Relaxed structures: amorphous La52Y33Sc15 oxide

A learned potential made each cell by melting and quenching, and DFT then relaxed it at 0 K.

A cell of the glass, with its volume free (La21O60Sc6Y13), relaxed in r2SCAN+rVV10:
100
Lattice="11.5465 0 0 0 11.5465 0 0 0 11.5465" pbc="T T T"
La 9.301 10.288 0.128
O 10.301 4.666 0.165
O 8.81 7.198 0.235
La 10.071 2.371 0.473
O 1.176 2.442 0.721
Y 8.105 5.173 0.932
O 10.956 0.313 1.114
Y 3.49 2.143 1.286
Y 10.784 6.788 1.402
O 6.17 6.017 1.464
La 6.908 8.287 1.631
O 4.667 8.948 1.619
O 4.952 0.493 1.743
O 2.094 11.428 1.714
O 3.957 4.298 1.754
Sc 0.585 10.002 1.791
O 8.034 3.068 1.855
O 1.139 5.702 1.916
La 3.229 6.99 1.957
O 10.437 8.899 1.984
O 8.208 10.723 2.186
Sc 0.775 1.223 2.498
O 1.916 8.814 2.716
O 9.363 5.725 2.77
La 6.895 0.937 2.872
O 10.973 2.534 3.248
O 2.319 2.27 3.318
La 3.77 10.585 3.273
O 11.535 10.972 3.643
Y 9.16 3.699 3.678
La 5.343 4.554 3.768
Y 9.374 9.756 3.785
La 1.131 4.378 3.92
O 7.702 8.235 3.898
O 4.507 6.781 3.961
O 5.937 10.837 4.336
O 5.123 2.16 4.445
O 8.46 1.943 4.904
O 7.503 4.606 4.906
La 1.09 8.974 4.978
O 1.389 6.526 5.074
O 2.689 0.006 5.162
Sc 3.081 1.986 5.193
O 3.409 4.47 5.182
La 8.841 6.524 5.219
O 10.417 8.241 5.155
La 10.738 1.072 5.335
O 10.543 4.668 5.335
La 5.914 8.624 5.508
Sc 3.342 6.64 5.679
O 3.367 8.727 5.717
O 9.405 10.812 5.746
O 1.344 2.737 6.089
La 6.121 0.889 6.289
Y 8.411 3.329 6.767
O 5.102 6.516 6.818
Y 0.314 5.766 6.983
O 7.834 8.161 7.038
Y 9.923 9.208 7.137
O 5.507 10.293 7.09
O 4.018 1.652 7.174
O 0.654 9.758 7.213
O 10.258 1.999 7.377
La 3.074 10.689 7.365
La 3.998 4.108 7.497
O 6.387 3.576 7.628
O 8.757 5.326 7.591
O 2.404 6.291 7.675
O 7.797 1.264 7.974
O 10.853 7.349 8.068
Y 0.727 2.524 8.235
Y 6.722 5.962 8.232
O 1.91 0.651 8.826
Sc 9.522 0.759 8.879
O 0.031 4.586 8.85
La 6.919 9.782 8.892
Y 3.934 7.2 9.081
O 9.419 10.266 9.082
O 4.892 5.238 9.243
O 2.545 3.347 9.295
O 6.014 7.769 9.37
O 3.158 9.255 9.443
O 5.332 0.327 9.468
Sc 3.671 1.616 9.451
La 0.862 8.598 9.459
La 9.773 5.929 9.706
O 11.064 1.626 9.94
La 6.78 2.328 9.851
O 7.402 4.665 10.437
O 8.574 1.032 10.711
O 0.176 6.86 10.857
Y 1.089 0.465 10.966
O 4.799 2.81 10.972
La 1.345 4.753 11.037
O 3.198 0.734 11.12
O 3.264 6.362 11.131
O 0.401 9.907 11.243
O 6.94 9.838 11.287
La 4.593 10.477 11.31
Y 5.026 4.948 11.384

A cell of the glass, with its volume free (La21O60Sc6Y13), relaxed in r2SCAN+rVV10:
100
Lattice="11.6253 0 0 0 11.6253 0 0 0 11.6253" pbc="T T T"
La 3.135 6.127 0.029
La 0.718 1.64 0.156
La 11.075 7.197 0.192
La 2.332 9.985 0.21
O 0.12 10.834 0.272
La 4.317 2.359 0.582
O 6.036 0.569 0.742
La 7.169 4.679 0.707
O 5.607 6.482 0.717
O 9.145 5.948 0.856
O 1.56 7.864 0.959
O 9.692 9.214 1.262
Y 5.428 10.239 1.521
La 8.101 0.925 2.054
O 11.277 1.476 2.187
O 5.148 4.026 2.268
O 3.468 10.553 2.292
O 8.151 3.134 2.418
Y 8.601 7.695 2.409
O 2.789 2.17 2.533
O 6.442 8.562 2.525
O 3.296 6.319 2.551
La 11.205 10.665 2.637
O 10.745 6.928 2.785
La 10.158 4.59 2.905
Y 5.411 6.571 3.031
O 0.927 4.675 3.1
Y 1.288 7.109 3.105
O 7.496 5.787 3.312
O 6.053 11.525 3.314
Y 3.132 4.25 3.367
Sc 0.913 2.195 3.558
O 9.233 11.244 3.717
Y 3.861 0.52 3.885
O 0.638 9.151 3.943
La 6.417 3.491 4.322
O 1.483 0.463 4.476
O 8.608 8.244 4.52
O 11.055 2.894 4.746
La 6.478 9.577 4.729
O 4.473 4.89 4.985
O 9.868 5.426 5.088
O 2.08 3.196 5.172
O 5.97 7.328 5.156
O 1.262 6.871 5.264
O 7.745 1.754 5.415
O 4.771 2.053 5.409
Sc 7.891 6.407 5.365
O 4.446 10.761 5.521
Sc 8.971 0.235 5.574
La 10.701 7.765 5.565
La 2.156 9.773 5.64
Y 0.662 4.841 5.841
O 7.286 4.685 6.165
La 9.338 3.386 6.336
Y 0.809 1.583 6.485
Sc 3.625 3.513 6.537
O 7.575 10.742 6.503
Y 5.932 0.707 6.747
O 10.31 0.908 6.836
La 4.833 6.398 7.025
O 3.321 8.274 7.09
O 8.718 7.195 7.154
O 0.135 9.105 7.177
O 2.423 5.179 7.329
O 1.659 11.333 7.251
O 11.533 3.35 7.47
O 11.299 6.126 7.487
O 2.615 2.337 7.836
O 4.982 4.196 7.829
La 8.345 9.202 8.224
La 1.479 7.303 8.262
O 7.158 1.552 8.433
O 6.134 8.349 8.357
O 4.84 11.45 8.543
O 8.916 3.776 8.611
Sc 0.252 10.556 8.577
Y 4.224 9.296 8.81
Y 6.722 3.744 8.926
Y 2.785 0.57 8.987
La 9.555 5.952 8.999
O 9.929 10.815 9.137
La 9.886 1.666 9.291
La 1.314 3.94 9.253
O 0.56 0.913 9.368
O 2.026 9.812 9.467
O 4.019 7.17 9.763
O 7.254 5.771 9.932
O 10.124 8.203 10.002
La 6.63 0.166 10.248
O 0.995 6.121 10.288
Y 6.177 7.639 10.537
O 7.651 9.557 10.519
O 11.117 3.168 10.647
O 6.215 3.012 10.915
O 4.769 9.591 11.095
Sc 9.608 10.168 11.091
O 2.9 0.719 11.179
O 2.717 3.818 11.301
O 8.847 0.459 11.408

A cell of the glass, with its volume free (La21O60Sc6Y13), relaxed in r2SCAN+rVV10:
100
Lattice="11.6303 0 0 0 11.6303 0 0 0 11.6303" pbc="T T T"
La 1.814 9.759 0.14
O 4.194 3.679 0.162
La 5.731 10.495 0.191
O 10.401 5.385 0.34
O 7.53 2.721 0.364
La 3.494 6.153 0.373
O 10.815 2.468 0.917
O 5.625 5.879 1.167
O 1.022 0.1 1.343
La 3.149 1.578 1.262
O 8.574 8.16 1.259
Y 0.48 4.227 1.49
O 2.946 8.231 1.481
O 0.002 8.433 1.452
La 8.863 1.271 1.83
O 9.73 10.675 1.785
Y 6.247 3.794 1.856
O 4.136 11.176 1.941
O 7.07 11.413 2.052
O 7.988 5.299 2.232
O 5.998 8.891 2.276
O 1.966 5.712 2.376
La 9.878 6.566 2.374
Sc 1.36 7.58 2.664
O 4.614 2.616 2.787
O 1.76 2.927 2.766
Y 8.064 9.591 2.88
Y 6.288 6.803 3.029
O 7.446 2.478 3.194
Y 4.045 9.299 3.227
La 11.532 10.542 3.3
O 10.748 4.311 3.401
La 5.731 0.763 3.579
O 1.875 9.124 3.902
O 9.93 1.013 4.008
La 3.404 4.305 4.017
Y 0.11 2.187 4.076
O 8.058 7.624 4.052
O 6.087 4.892 4.19
O 11.507 7.086 4.196
O 4.43 7.313 4.229
Y 8.327 4.121 4.344
O 1.101 0.36 4.624
O 9.504 10.02 4.709
O 4.696 10.613 4.962
Sc 11.506 5.11 5.136
O 7.053 0.419 5.479
O 1.901 5.346 5.604
Sc 9.064 0.123 5.712
O 9.636 5.497 5.742
O 3.717 2.881 5.853
O 11.611 3.228 5.897
La 1.924 7.75 5.881
La 9.598 7.869 5.865
La 2.797 0.113 6.07
O 8.03 3.165 6.206
La 5.757 6.795 6.211
Sc 5.985 10.65 6.607
La 5.895 2.465 6.827
O 3.651 6.835 7.149
O 11.54 8.123 7.151
O 5.728 4.776 7.324
O 7.897 7.057 7.324
O 2.425 9.627 7.254
O 10.227 0.445 7.36
Y 3.34 4.669 7.5
O 5.65 8.862 7.498
O 7.943 10.584 7.472
O 4.811 0.294 7.56
La 8.318 4.772 7.837
O 1.662 0.607 8.078
La 0.016 2.453 8.063
La 0.44 10.065 8.35
O 1.522 4.17 8.612
O 7.286 2.16 8.818
O 4.133 2.879 8.943
La 7.629 8.787 8.883
Y 8.679 0.517 9.021
La 3.818 8.242 9.017
O 10.286 4.429 9.087
Y 3.559 0.702 9.373
O 3.594 5.735 9.733
La 11.614 6.245 9.902
O 1.444 8.25 9.941
O 10.244 1.715 10.042
O 9.54 7.794 10.11
Sc 2.691 3.785 10.233
O 7.543 4.774 10.19
Y 5.934 2.976 10.354
O 3.594 10.322 10.369
O 5.915 8.263 10.5
O 8.179 10.572 10.534
O 11.471 10.736 10.593
O 1.868 1.867 10.765
O 5.042 1.006 11.042
Y 9.396 3.619 10.976
O 1.456 4.962 11.338
Sc 0.099 1.033 11.379
La 7.417 6.654 11.439
Y 9.886 9.441 11.577

A cell of the glass, with its volume free (La20O60Sc6Y14), relaxed in r2SCAN+rVV10:
100
Lattice="11.5446 0 0 0 11.5446 0 0 0 11.5446" pbc="T T T"
La 2.674 7.252 0.014
O 5.848 3.742 0.166
O 7.651 1.438 0.336
O 7.313 6.431 0.259
O 6.381 10.417 0.371
O 11.03 6.652 0.486
La 11.322 9.229 1.139
La 0.461 4.611 1.315
La 6.199 8.33 1.296
Y 3.985 3.581 1.403
O 9.557 3.899 1.374
O 8.772 8.529 1.603
O 1.324 11.193 1.632
O 10.012 11.171 1.613
Y 7.374 3.181 1.75
La 9.046 6.244 1.822
O 3.849 8.451 1.937
La 6.449 0.231 2.369
O 2.088 3.044 2.538
O 1.861 6.32 2.499
O 5.317 2.301 2.64
Y 11.497 0.789 2.997
O 7.458 4.899 3.128
Y 2.618 10.091 3.061
O 8.072 1.763 3.33
O 4.184 4.924 3.277
O 0.609 8.909 3.419
O 6.759 9.596 3.369
O 4.408 11.293 3.351
Y 3.679 7.071 3.673
O 0.096 4.926 3.837
Sc 2.108 4.522 3.957
La 8.955 9.258 3.953
Y 3.639 1.685 4.24
Sc 0.486 7.019 4.187
O 9.898 7.002 4.198
O 1.737 0.252 4.252
La 9.398 4.327 4.527
Sc 5.955 4.898 4.472
O 10.288 11.116 4.54
O 10.729 2.298 4.558
O 5.534 6.863 4.808
Sc 8.985 1.155 4.94
O 3.232 8.962 4.923
O 2.363 6.135 5.278
La 5.383 10.055 5.291
O 2.321 3.166 5.429
O 5.127 3.378 5.57
O 7.548 11.438 5.746
La 0.637 10.328 5.807
O 7.53 5.227 5.949
O 4.46 0.578 6.014
O 0.277 7.917 6.045
O 8.505 2.653 6.202
O 8.383 8.425 6.306
Y 0.307 3.002 6.436
Sc 10.044 7.166 6.501
O 10.426 5.125 6.693
Y 6.522 7.01 6.814
La 6.377 1.833 6.908
O 0.894 1.002 7.013
Y 3.619 4.139 7.011
La 2.936 7.652 7.101
O 5.2 8.813 7.302
O 2.075 9.787 7.744
Y 8.53 4.322 7.812
O 4.634 5.926 7.764
La 8.471 10.432 7.825
O 10.792 10.522 7.789
La 3.03 0.402 7.86
O 1.672 4.011 8.06
O 10.536 2.719 8.295
O 10.472 7.467 8.449
O 6.465 0.108 8.557
Sc 11.188 0.834 8.644
O 4.097 2.591 8.571
O 7.43 6.284 8.651
O 7.06 3.147 8.965
La 0.098 5.389 9.056
O 1.718 7.165 9.201
Y 0.434 9.029 9.156
La 5.448 9.547 9.551
O 7.732 9.305 9.714
O 9.48 0.547 9.756
O 1.337 0.917 9.762
O 9.475 4.946 9.769
O 4.027 11.262 9.901
Y 2.285 3.053 10.056
La 5.814 5.429 10.075
La 8.956 7.36 10.218
La 5.726 1.607 10.355
La 9.505 2.808 10.629
O 10.32 9.395 10.633
O 0.274 3.542 10.827
O 4.841 7.563 10.835
O 1.64 9.343 11.075
Y 2.412 11.481 11.332
O 2.828 4.823 11.374
Y 8.678 10.853 11.373
O 3.498 1.906 11.531

A cell of the glass, with its volume free (La21O60Sc6Y13), relaxed in r2SCAN+rVV10:
100
Lattice="11.5888 0 0 0 11.5888 0 0 0 11.5888" pbc="T T T"
O 9.047 4.779 0.038
O 9.469 10.284 0.035
O 6.998 7.592 0.344
O 11.489 2.554 0.374
O 0.742 11.222 0.742
La 2.563 1.363 0.862
O 1.578 7.751 1.112
O 9.449 1.136 1.252
Sc 9.606 3.41 1.428
La 1.656 5.212 1.445
Y 8.653 6.497 1.488
O 4.037 9.678 1.473
La 5.12 7.427 1.685
O 6.867 0.208 1.944
O 7.67 3.062 1.884
Y 5.712 3.98 1.972
O 4.444 2.143 2.075
La 8.561 10.116 2.307
La 11.403 1.064 2.55
La 1.922 9.604 2.568
O 9.87 5.024 2.719
O 6.756 5.933 2.657
O 3.638 5.569 2.774
O 1.309 3.112 2.947
O 9.223 7.996 2.954
O 6.39 9.116 2.952
O 2.405 0.313 3.157
La 5.048 11.05 3.15
O 0.805 5.953 3.437
O 11.396 10.328 3.465
O 9.979 2.589 3.578
La 7.735 1.667 3.8
La 3.395 2.443 4.065
O 6.129 3.569 4.21
La 10.981 7.809 4.3
Y 11.487 4.128 4.372
Sc 2.549 6.263 4.38
O 8.537 11.181 4.39
La 8.145 4.815 4.49
O 1.872 8.223 4.572
La 6.093 7.91 4.896
O 5.282 1.137 4.953
O 4.459 9.899 5.194
O 4.081 6.938 5.628
La 0.435 11.469 5.556
O 1.699 4.997 5.809
O 10.405 5.894 5.794
O 0.201 2.373 5.931
O 7.375 6.267 5.926
O 3.865 3.572 6.027
O 9.985 8.963 6.083
O 8.14 2.905 6.151
Sc 8.491 10.576 6.273
O 2.549 0.625 6.354
Y 5.915 2.873 6.511
Y 2.991 8.786 6.484
O 7.183 8.928 6.522
Sc 4.669 0.038 6.557
O 6.78 11.512 7.024
O 10.192 11.556 7.004
Y 2.035 2.648 7.094
O 1.091 9.871 7.085
Y 3.777 5.399 7.163
Y 8.748 7.394 7.184
Y 0.399 5.88 7.393
La 9.82 2.253 7.652
O 2.374 7.053 7.819
O 4.567 1.683 7.87
Sc 10.775 9.568 7.967
O 4.279 10.168 8.007
Sc 6.467 9.896 8.239
O 5.463 4.524 8.274
O 8.708 9.496 8.44
O 10.925 7.521 8.49
O 2.424 4.292 8.63
O 10.918 4.341 8.572
O 0.972 1.722 8.917
La 2.102 11.209 8.896
O 8.282 6.662 9.187
O 5.93 8.269 9.395
O 11.478 10.553 9.577
O 9.089 1.672 9.829
La 4.313 2.925 9.81
Y 0.806 3.536 10.147
La 6.357 5.888 10.082
Y 10.095 5.895 10.096
La 2.493 6.977 10.157
O 2.381 9.238 10.221
O 6.72 10.766 10.266
Y 8.162 8.858 10.477
O 3.699 0.553 10.645
O 0.652 5.681 10.808
La 4.641 9.909 10.77
Y 10.583 0.561 10.926
O 5.991 3.508 11.258
O 4.351 6.368 11.327
O 2.613 3.462 11.449
La 0.037 9.035 11.378
La 7.343 1.342 11.502
O 9.824 7.578 11.469

A cell of the glass, with its volume free (La21O60Sc6Y13), relaxed in r2SCAN+rVV10:
100
Lattice="11.5637 0 0 0 11.5637 0 0 0 11.5637" pbc="T T T"
O 10.423 4.332 0.035
O 1.067 11.183 0.112
O 1.471 7.952 0.186
O 5.501 11.251 0.25
Y 0.025 6.191 0.328
O 5.669 3.558 0.466
O 7.993 1.512 0.604
O 5.178 7.87 0.71
Sc 9.834 0.733 0.758
O 3.104 5.174 0.956
La 7.612 6.987 1.12
O 11.157 2.02 1.361
O 10.247 7.455 1.413
La 0.012 9.641 1.546
La 5.888 1.487 1.743
O 8.215 4.681 1.762
La 3.022 7.332 1.756
O 7.567 9.185 1.783
La 1.915 1.649 2.025
La 5.395 9.764 2.195
Y 10.364 3.922 2.258
La 4.796 4.689 2.415
O 0.479 5.478 2.374
O 9.855 11.129 2.431
O 3.781 0.124 2.57
O 6.372 6.3 3.132
O 1.362 8.346 3.236
O 0.938 11.34 3.158
O 3.382 3.015 3.271
O 6.776 11.537 3.372
Sc 11.161 7.028 3.48
O 0.304 2.939 3.711
Y 8.482 9.907 3.663
O 9.06 2.726 3.859
O 6.12 2.976 3.863
Y 7.668 4.677 3.91
O 3.507 6.207 4.037
La 10.778 0.957 4.136
O 9.681 5.647 4.092
O 4.106 8.975 4.097
Y 2.626 10.622 4.196
La 1.826 4.514 4.393
O 10.16 8.564 4.407
Y 7.473 1.452 4.968
Y 4.317 2.201 5.131
O 0.487 6.431 5.2
O 7.529 8.585 5.194
La 5.636 7.324 5.369
Y 2.236 7.62 5.356
O 8.873 11.346 5.464
O 2.826 0.737 5.748
Sc 9.12 7.168 5.701
La 10.177 3.904 5.783
O 7.489 5.864 5.762
O 1.928 9.631 6.137
O 3.476 3.73 6.276
O 0.8 3.848 6.326
O 11.32 1.007 6.447
O 5.791 1.102 6.418
O 8.149 2.953 6.543
La 11.175 10.116 6.69
O 9.815 5.733 7.212
O 9.454 8.48 7.21
O 5.461 9.077 7.221
La 7.591 10.035 7.22
Y 1.584 2.084 7.338
O 2.253 6.62 7.433
La 3.844 10.657 7.377
O 5.385 6.245 7.553
Sc 3.728 5.067 7.865
Y 0.416 5.311 7.944
La 7.359 4.921 8.018
La 9.359 1.561 8.236
Sc 5.901 1.846 8.378
O 10.988 3.25 8.453
O 9.823 10.807 8.467
O 7.152 0.267 8.784
O 4.219 0.871 8.835
O 5.097 3.747 8.771
O 0.361 9.273 8.902
O 2.111 3.95 8.98
O 1.284 0.712 9.082
O 7.648 2.937 9.29
La 9.816 8.187 9.425
O 3.541 9.418 9.443
La 5.393 7.733 9.528
Y 1.971 7.826 9.507
O 7.528 8.907 9.542
O 0.062 6.568 9.706
O 3.661 6.2 9.792
Sc 11.428 11.03 9.931
O 10.288 1.184 10.39
O 7.513 5.873 10.416
La 0.406 2.782 10.496
Y 3.832 4.065 10.683
La 3.222 11.553 10.707
La 7.589 10.835 10.797
Y 7.893 3.766 11.298
O 9.983 10.179 11.253
O 2.752 2.239 11.48
